Relaxed surfaces of RbCdHfF7 (Cmcm)

Miller indices refer to the conventional cell with roughly a = 6.9 Å, b = 11.3 Å, c = 8.6 Å. A slab's termination, or an adsorbate's site, needn't be the most stable one. Unless it was free, the lattice is the bulk crystal's, which may come from another functional.

A (010) slab with NH3 added as an adsorbate (Cd4F28H3Hf4NRb4), relaxed in r2SCAN with the first 26 atoms held:
44
Lattice="6.8047 0 0 0 8.5039 0 0 0 26.9649" pbc="T T F"
Rb 0 3.993 6.983
F 3.402 3.076 7.058
F 1.435 2.068 8.281
F 5.369 2.068 8.281
F 1.279 6.155 8.405
F 5.525 6.155 8.405
F 3.402 0.224 8.844
Hf 3.402 2.282 8.878
Cd 3.402 6.493 9.014
F 3.402 4.263 9.396
F 0 4.242 9.87
F 0 8.244 9.975
Cd 0 1.959 10.118
Hf 0 6.254 10.103
F 2.176 2.166 10.6
F 4.629 2.166 10.6
F 1.957 6.553 10.742
F 4.848 6.553 10.742
F 0 5.804 12.077
Rb 3.402 0.112 12.222
Rb 3.402 4.364 12.243
F 0 1.552 12.388
F 1.957 2.301 13.723
F 4.848 2.301 13.723
F 2.176 6.418 13.865
F 4.629 6.418 13.865
Cd 6.793 6.201 14.332
Hf 0.003 1.994 14.353
F 6.786 3.993 14.501
F 0.089 8.465 14.547
F 3.367 0.01 15.028
Cd 3.406 2.264 15.504
F 3.478 4.529 15.612
Hf 3.384 6.564 15.566
F 5.592 1.782 16.032
F 1.225 1.925 16.056
F 1.434 6.229 16.178
F 5.331 6.452 16.226
F 3.269 7.437 17.407
Rb 0.18 8.241 17.395
H 3.449 0.82 17.828
N 3.471 1.841 17.783
H 4.343 2.183 18.163
H 2.699 2.23 18.305

A (010) slab with NH3 added as an adsorbate (Cd4F28H3Hf4NRb4), relaxed in r2SCAN with the first 26 atoms held:
44
Lattice="6.8047 0 0 0 8.5039 0 0 0 26.9649" pbc="T T F"
Rb 0 3.993 6.983
F 3.402 3.076 7.058
F 1.435 2.068 8.281
F 5.369 2.068 8.281
F 1.279 6.155 8.405
F 5.525 6.155 8.405
F 3.402 0.224 8.844
Hf 3.402 2.282 8.878
Cd 3.402 6.493 9.014
F 3.402 4.263 9.396
F 0 4.242 9.87
F 0 8.244 9.975
Cd 0 1.959 10.118
Hf 0 6.254 10.103
F 2.176 2.166 10.6
F 4.629 2.166 10.6
F 1.957 6.553 10.742
F 4.848 6.553 10.742
F 0 5.804 12.077
Rb 3.402 0.112 12.222
Rb 3.402 4.364 12.243
F 0 1.552 12.388
F 1.957 2.301 13.723
F 4.848 2.301 13.723
F 2.176 6.418 13.865
F 4.629 6.418 13.865
Hf 6.801 2.007 14.365
Cd 0.016 6.22 14.352
F 0.013 3.999 14.474
F 6.751 8.501 14.599
F 3.439 0.003 15.106
Cd 3.391 2.238 15.45
F 3.343 4.47 15.618
Hf 3.424 6.52 15.581
F 1.269 1.895 16.057
F 5.512 1.963 16.064
F 5.39 6.209 16.153
F 1.467 6.409 16.212
F 3.538 7.263 17.436
Rb 6.553 8.257 17.544
H 0.991 5.561 18.791
H 2.191 6.64 18.781
N 1.328 6.393 19.263
H 1.578 6.113 20.203
